Relaxed structures: C2/m NbSb2(20-1) on I4/mcm W2B(101)

3 cells of NbSb2(20-1) on 4 of W2B(101), with [132] along [1-1-1]; the film is strained by +1.0% and −0.1% in the plane and +0.0% along its normal. The learned potential PET-MAD placed the film on the substrate, for up to three pairs of terminations. DFT then relaxed up to 6 Å on each side of the interface, with the rest of the substrate held and the rest of the film rigid, and the same atoms of each slab alone.

The interface (28 B, 18 Nb, 36 Sb and 56 W atoms), relaxed in r2SCAN+rVV10:
138
Lattice="9.1663 0 0 2.4651 8.8286 0 0 0 40.32" pbc="T T F"
W 2.284 3.907 7.127
W 6.867 3.907 7.127
W 3.517 8.322 7.127
W 8.1 8.322 7.127
B 2.123 1.625 7.236
B 6.706 1.625 7.236
B 3.356 6.039 7.236
B 7.939 6.039 7.236
W 4.453 2.154 7.523
W 9.036 2.154 7.523
W 5.686 6.568 7.523
W 10.269 6.568 7.523
W 3.218 0.12 8.677
W 7.801 0.12 8.677
W 4.45 4.534 8.677
W 9.033 4.534 8.677
B 0.925 0.745 9.102
B 5.508 0.745 9.102
B 2.158 5.16 9.102
B 6.741 5.16 9.102
W 2.095 2.783 9.36
W 6.678 2.783 9.36
W 3.327 7.197 9.36
W 7.91 7.197 9.36
W 4.359 2.146 10.576
W 8.942 2.146 10.576
W 5.591 6.561 10.576
W 10.175 6.561 10.576
B 5.513 4.199 10.851
B 10.096 4.199 10.851
B 6.746 8.613 10.851
B 11.329 8.613 10.851
W 2.006 0.35 11.146
W 6.59 0.35 11.146
W 3.239 4.764 11.146
W 7.822 4.764 11.146
W 2.022 2.719 12.373
W 6.605 2.719 12.373
W 3.255 7.133 12.373
W 7.838 7.133 12.373
B 4.314 3.274 12.662
B 8.897 3.274 12.662
B 5.546 7.689 12.662
B 10.13 7.689 12.662
W 4.232 0.918 12.949
W 8.816 0.918 12.949
W 5.465 5.332 12.949
W 10.048 5.332 12.949
W 1.927 0.287 14.172
W 6.515 0.302 14.198
W 3.167 4.714 14.202
W 7.743 4.718 14.204
B 3.123 2.374 14.424
B 7.708 2.39 14.408
B 4.36 6.783 14.406
B 8.937 6.795 14.418
W 0.814 2.893 14.764
W 5.406 2.893 14.787
W 2.047 7.294 14.765
W 6.631 7.297 14.776
W 4.137 0.863 15.94
W 8.67 0.861 15.929
W 9.947 5.271 15.95
W 5.352 5.274 15.95
B 1.782 1.358 16.283
B 3.047 5.779 16.402
B 7.637 5.763 16.39
B 6.363 1.368 16.452
W 4.246 7.833 16.541
W 3.072 3.412 16.59
W 7.607 3.398 16.582
W 8.893 7.847 16.566
B 0.697 0.531 17.803
W 9.896 2.851 17.755
B 2.014 4.995 17.798
B 6.578 5.043 17.84
W 6.562 7.337 17.777
B 5.341 0.588 17.856
W 11.144 7.315 17.859
W 5.306 2.918 17.977
W 2.925 0.971 18.219
W 4.239 5.479 18.446
W 8.847 5.466 18.388
W 7.626 1.026 18.459
Sb 7.192 4.113 20.008
Sb 8.773 7.766 20.002
Sb 0.691 1.603 20.244
Sb 1.909 4.948 20.181
Sb 5.252 7.519 20.211
Sb 4.125 1.963 20.389
Nb 2.491 7.713 20.961
Nb 6.867 1.631 21.108
Nb 4.633 4.643 21.108
Nb 9.375 5.934 22.182
Nb 2.334 2.981 22.317
Nb 7.087 8.741 22.268
Sb 8.705 3.185 22.744
Sb 6.557 5.998 22.725
Sb 1.844 0.206 22.847
Sb 5.129 2.678 23.246
Sb 2.92 5.709 23.185
Sb 9.857 8.567 23.18
Sb 4.767 0.104 25.189
Sb 2.533 3.047 25.189
Sb 9.466 5.99 25.189
Sb 8.088 2.61 25.505
Sb 5.855 5.553 25.505
Sb 3.621 8.496 25.505
Nb 5.303 2.827 26.136
Nb 3.069 5.77 26.136
Nb 10.002 8.713 26.136
Nb 2.967 1.057 27.294
Nb 9.9 4 27.294
Nb 7.666 6.943 27.294
Sb 9.354 1.27 27.921
Sb 7.121 4.213 27.921
Sb 4.887 7.156 27.921
Sb 5.737 0.838 28.244
Sb 3.503 3.781 28.244
Sb 10.435 6.724 28.244
Sb 3.108 1.165 30.221
Sb 10.041 4.108 30.221
Sb 7.807 7.051 30.221
Sb 8.652 0.73 30.603
Sb 6.418 3.673 30.603
Sb 4.184 6.615 30.603
Nb 5.877 0.944 31.149
Nb 3.644 3.887 31.149
Nb 10.576 6.83 31.149
Nb 1.334 2.137 32.248
Nb 8.267 5.08 32.248
Nb 6.033 8.023 32.248
Sb 7.713 2.334 33.048
Sb 5.479 5.277 33.048
Sb 3.245 8.22 33.048
Sb 4.044 1.869 33.301
Sb 1.81 4.812 33.301
Sb 8.743 7.755 33.301

The strained slab of C2/m NbSb2(20-1) alone (18 Nb and 36 Sb atoms), relaxed in r2SCAN+rVV10:
54
Lattice="9.1663 0 0 2.4651 8.8286 0 0 0 26.88" pbc="T T F"
Sb 4.147 1.998 6.899
Sb 1.913 4.94 6.898
Sb 8.846 7.883 6.899
Sb 0.467 1.524 7.026
Sb 7.4 4.466 7.026
Sb 5.166 7.409 7.026
Nb 6.871 1.746 7.831
Nb 4.637 4.689 7.831
Nb 2.403 7.632 7.831
Nb 2.326 2.935 8.971
Nb 9.259 5.878 8.971
Nb 7.025 8.821 8.971
Sb 1.78 0.201 9.488
Sb 8.713 3.144 9.488
Sb 6.479 6.087 9.488
Sb 5.092 2.715 9.904
Sb 2.858 5.658 9.904
Sb 9.791 8.601 9.904
Sb 4.72 0.116 11.917
Sb 2.486 3.059 11.917
Sb 9.419 6.002 11.917
Sb 8.042 2.622 12.233
Sb 5.808 5.565 12.233
Sb 3.574 8.508 12.233
Nb 5.256 2.839 12.863
Nb 3.022 5.782 12.863
Nb 9.955 8.725 12.863
Nb 2.921 1.069 14.021
Nb 9.853 4.012 14.021
Nb 7.62 6.955 14.021
Sb 9.308 1.282 14.649
Sb 7.074 4.225 14.649
Sb 4.84 7.168 14.649
Sb 5.69 0.85 14.971
Sb 3.456 3.792 14.971
Sb 10.389 6.735 14.971
Sb 3.061 1.177 16.949
Sb 9.994 4.12 16.949
Sb 7.76 7.062 16.949
Sb 8.605 0.742 17.331
Sb 6.371 3.684 17.331
Sb 4.137 6.627 17.331
Nb 5.83 0.956 17.877
Nb 3.597 3.898 17.877
Nb 10.529 6.841 17.877
Nb 1.287 2.149 18.976
Nb 8.22 5.092 18.976
Nb 5.986 8.035 18.976
Sb 7.666 2.346 19.775
Sb 5.432 5.289 19.775
Sb 3.199 8.232 19.775
Sb 3.997 1.881 20.029
Sb 1.763 4.824 20.029
Sb 8.696 7.767 20.029
